Relaxed structures: ScZr3Rh12

One point defect at a time was put into ScZr3Rh12: Rh vacancy (site 1 of 5); Rh vacancy (site 3 of 5); Zr-on-Rh antisite (site 4 of 5). The perfect cell has 32 atoms. Its lattice was held, and the atoms relaxed.

ScZr3Rh12 (P4/mmm), relaxed in r2SCAN:
{"group": "P4/mmm", "cell": {"a": 3.923, "c": 15.68}, "sites": [["Rh", "1c", 0.5, 0.5, 0], ["Rh", "1d", 0.5, 0.5, 0.5], ["Rh", "2h", 0.5, 0.5, 0.2492], ["Rh", "4i", 0, 0.5, 0.1238], ["Rh", "4i", 0, 0.5, 0.3744], ["Sc", "1a", 0, 0, 0], ["Zr", "1b", 0, 0, 0.5], ["Zr", "2g", 0, 0, 0.2488]]}

ScZr3Rh12 (P4/mmm), relaxed in PBEsol:
{"group": "P4/mmm", "cell": {"a": 3.898, "c": 15.581}, "sites": [["Rh", "1c", 0.5, 0.5, 0], ["Rh", "1d", 0.5, 0.5, 0.5], ["Rh", "2h", 0.5, 0.5, 0.2492], ["Rh", "4i", 0, 0.5, 0.1238], ["Rh", "4i", 0, 0.5, 0.3744], ["Sc", "1a", 0, 0, 0], ["Zr", "1b", 0, 0, 0.5], ["Zr", "2g", 0, 0, 0.2488]]}

ScZr3Rh12 (P4/mmm), relaxed in r2SCAN+D3(BJ):
{"group": "P4/mmm", "cell": {"a": 3.905, "c": 15.604}, "sites": [["Rh", "1c", 0.5, 0.5, 0], ["Rh", "1d", 0.5, 0.5, 0.5], ["Rh", "2h", 0.5, 0.5, 0.2491], ["Rh", "4i", 0, 0.5, 0.1236], ["Rh", "4i", 0, 0.5, 0.3744], ["Sc", "1a", 0, 0, 0], ["Zr", "1b", 0, 0, 0.5], ["Zr", "2g", 0, 0, 0.2487]]}

A neutral Rh vacancy (site 1 of 5) in ScZr3Rh12 (P4/mmm), 32-atom cell, relaxed in r2SCAN:
{"group": "I4/mmm", "cell": {"a": 5.549, "c": 31.359}, "sites": [["Rh", "2b", 0, 0, 0.5], ["Rh", "4e", 0, 0, 0.124], ["Rh", "4e", 0, 0, 0.25], ["Rh", "4e", 0, 0, 0.3765], ["Rh", "16m", 0.2464, 0.2464, 0.0615], ["Rh", "16m", 0.2499, 0.2499, 0.1868], ["Sc", "4c", 0, 0.5, 0], ["Zr", "4d", 0, 0.5, 0.25], ["Zr", "8g", 0, 0.5, 0.1243]]}

A neutral Rh vacancy (site 1 of 5) in ScZr3Rh12 (P4/mmm), 32-atom cell, relaxed in PBEsol:
{"group": "I4/mmm", "cell": {"a": 5.513, "c": 31.162}, "sites": [["Rh", "2b", 0, 0, 0.5], ["Rh", "4e", 0, 0, 0.1241], ["Rh", "4e", 0, 0, 0.25], ["Rh", "4e", 0, 0, 0.3764], ["Rh", "16m", 0.2466, 0.2466, 0.0616], ["Rh", "16m", 0.2499, 0.2499, 0.1869], ["Sc", "4c", 0, 0.5, 0], ["Zr", "4d", 0, 0.5, 0.25], ["Zr", "8g", 0, 0.5, 0.1243]]}

A neutral Rh vacancy (site 1 of 5) in ScZr3Rh12 (P4/mmm), 32-atom cell, relaxed in r2SCAN+D3(BJ):
{"group": "I4/mmm", "cell": {"a": 5.522, "c": 31.208}, "sites": [["Rh", "2b", 0, 0, 0.5], ["Rh", "4e", 0, 0, 0.124], ["Rh", "4e", 0, 0, 0.25], ["Rh", "4e", 0, 0, 0.3767], ["Rh", "16m", 0.246, 0.246, 0.0612], ["Rh", "16m", 0.2499, 0.2499, 0.1868], ["Sc", "4c", 0, 0.5, 0], ["Zr", "4d", 0, 0.5, 0.25], ["Zr", "8g", 0, 0.5, 0.1241]]}

A neutral Rh vacancy (site 3 of 5) in ScZr3Rh12 (P4/mmm), 32-atom cell, relaxed in r2SCAN:
{"group": "I4mm", "cell": {"a": 5.549, "c": 31.359}, "sites": [["Rh", "2a", 0, 0, 0.0007], ["Rh", "2a", 0, 0, 0.2491], ["Rh", "2a", 0, 0, 0.3753], ["Rh", "2a", 0, 0, 0.5011], ["Rh", "2a", 0, 0, 0.6244], ["Rh", "2a", 0, 0, 0.7491], ["Rh", "2a", 0, 0, 0.8755], ["Rh", "8c", 0.2456, 0.2456, 0.0626], ["Rh", "8c", 0.247, 0.247, 0.1866], ["Rh", "8c", 0.2499, 0.2499, 0.4385], ["Rh", "8c", 0.2499, 0.2499, 0.3124], ["Sc", "4b", 0, 0.5, 0.0001], ["Zr", "4b", 0, 0.5, 0.1245], ["Zr", "4b", 0, 0.5, 0.2498], ["Zr", "4b", 0, 0.5, 0.3757]]}

A neutral Rh vacancy (site 3 of 5) in ScZr3Rh12 (P4/mmm), 32-atom cell, relaxed in PBEsol:
{"group": "I4mm", "cell": {"a": 5.513, "c": 31.162}, "sites": [["Rh", "2a", 0, 0, 0.0005], ["Rh", "2a", 0, 0, 0.2492], ["Rh", "2a", 0, 0, 0.3753], ["Rh", "2a", 0, 0, 0.501], ["Rh", "2a", 0, 0, 0.6244], ["Rh", "2a", 0, 0, 0.7492], ["Rh", "2a", 0, 0, 0.8755], ["Rh", "8c", 0.2458, 0.2458, 0.0625], ["Rh", "8c", 0.2472, 0.2472, 0.1867], ["Rh", "8c", 0.2499, 0.2499, 0.4384], ["Rh", "8c", 0.2499, 0.2499, 0.3124], ["Sc", "4b", 0, 0.5, 0.0001], ["Zr", "4b", 0, 0.5, 0.1245], ["Zr", "4b", 0, 0.5, 0.2498], ["Zr", "4b", 0, 0.5, 0.3757]]}

A neutral Rh vacancy (site 3 of 5) in ScZr3Rh12 (P4/mmm), 32-atom cell, relaxed in r2SCAN+D3(BJ):
{"group": "I4mm", "cell": {"a": 5.522, "c": 31.208}, "sites": [["Rh", "2a", 0, 0, 0.0006], ["Rh", "2a", 0, 0, 0.2492], ["Rh", "2a", 0, 0, 0.3753], ["Rh", "2a", 0, 0, 0.5012], ["Rh", "2a", 0, 0, 0.6243], ["Rh", "2a", 0, 0, 0.749], ["Rh", "2a", 0, 0, 0.8755], ["Rh", "8c", 0.2454, 0.2454, 0.0627], ["Rh", "8c", 0.2467, 0.2467, 0.1865], ["Rh", "8c", 0.2498, 0.2498, 0.4385], ["Rh", "8c", 0.25, 0.25, 0.3124], ["Sc", "4b", 0, 0.5, 0.0001], ["Zr", "4b", 0, 0.5, 0.1245], ["Zr", "4b", 0, 0.5, 0.2497], ["Zr", "4b", 0, 0.5, 0.3757]]}

A neutral Zr-on-Rh antisite (site 4 of 5) in ScZr3Rh12 (P4/mmm), 32-atom cell, relaxed in r2SCAN:
32
Lattice="-3.9235 3.9235 0 -3.9235 -3.9235 0 3.9235 0 15.6796" pbc="T T T"
Zr -3.923 -1.962 1.881
Rh -5.885 0 1.945
Rh -1.962 0 1.945
Rh -3.923 1.962 1.954
Rh -2.058 -1.962 3.952
Rh -1.866 1.962 3.952
Zr 0 -0.17 4.075
Zr -3.923 0.17 4.075
Rh -3.923 -1.962 5.903
Rh -5.885 0 5.925
Rh -1.962 0 5.925
Rh -3.924 1.962 5.98
Rh -1.961 -1.962 7.882
Zr -3.923 -0.03 7.875
Zr 0 0.03 7.875
Rh -1.962 1.962 7.882
Rh 0 -1.962 9.803
Rh -1.962 0 9.812
Rh 1.962 0 9.812
Rh 0 1.962 9.82
Rh -1.961 -1.962 11.739
Zr -3.923 0.028 11.749
Zr 0 -0.028 11.749
Rh -1.962 1.962 11.739
Rh 0 1.962 13.616
Rh 0 -1.962 13.714
Rh -1.962 0 13.687
Rh 1.962 0 13.687
Sc 0 0.206 15.501
Sc 0 3.717 15.501
Rh -1.856 -1.962 15.64
Rh 1.856 -1.962 15.64

A neutral Zr-on-Rh antisite (site 4 of 5) in ScZr3Rh12 (P4/mmm), 32-atom cell, relaxed in PBEsol:
32
Lattice="-3.8984 3.8984 0 -3.8984 -3.8984 0 3.8984 0 15.5811" pbc="T T T"
Zr -3.898 -1.949 1.867
Rh -5.848 0 1.933
Rh -1.949 0 1.933
Rh -3.898 1.949 1.942
Rh -2.032 -1.949 3.927
Rh -1.866 1.949 3.927
Zr 0 -0.157 4.042
Zr -3.898 0.157 4.042
Rh -3.898 -1.949 5.864
Rh -5.848 0 5.886
Rh -1.949 0 5.886
Rh -3.898 1.949 5.934
Rh -1.949 -1.949 7.83
Zr -3.898 -0.026 7.825
Zr 0 0.026 7.825
Rh -1.949 1.949 7.83
Rh 0 -1.949 9.742
Rh -1.949 0 9.75
Rh 1.949 0 9.75
Rh 0 1.949 9.757
Rh -1.948 -1.949 11.667
Zr -3.898 0.025 11.677
Zr 0 -0.025 11.677
Rh -1.95 1.949 11.667
Rh 0 1.949 13.54
Rh 0 -1.949 13.63
Rh -1.949 0 13.604
Rh 1.949 0 13.604
Sc 0 0.193 15.409
Sc 0 3.705 15.409
Rh -1.858 -1.949 15.542
Rh 1.858 -1.949 15.542

A neutral Zr-on-Rh antisite (site 4 of 5) in ScZr3Rh12 (P4/mmm), 32-atom cell, relaxed in r2SCAN+D3(BJ):
32
Lattice="-3.9048 3.9048 0 -3.9048 -3.9048 0 3.9048 0 15.604" pbc="T T T"
Zr -3.905 -1.952 1.87
Rh -5.857 0 1.934
Rh -1.952 0 1.934
Rh -3.905 1.952 1.941
Rh -2.046 -1.952 3.931
Rh -1.859 1.952 3.931
Zr 0 -0.165 4.051
Zr -3.905 0.165 4.051
Rh -3.905 -1.952 5.874
Rh -5.857 0 5.896
Rh -1.952 0 5.896
Rh -3.905 1.952 5.947
Rh -1.952 -1.952 7.843
Zr -3.905 -0.028 7.836
Zr 0 0.028 7.836
Rh -1.953 1.952 7.843
Rh 0 -1.952 9.757
Rh -1.952 0 9.765
Rh 1.952 0 9.765
Rh 0 1.952 9.773
Rh -1.952 -1.952 11.685
Zr -3.905 0.026 11.694
Zr 0 -0.026 11.694
Rh -1.953 1.952 11.685
Rh 0 -1.952 13.65
Rh -1.952 0 13.624
Rh 1.952 0 13.624
Rh 0 1.952 13.557
Sc 0 0.2 15.429
Sc 0 3.705 15.429
Rh -1.852 -1.952 15.565
Rh 1.852 -1.952 15.565
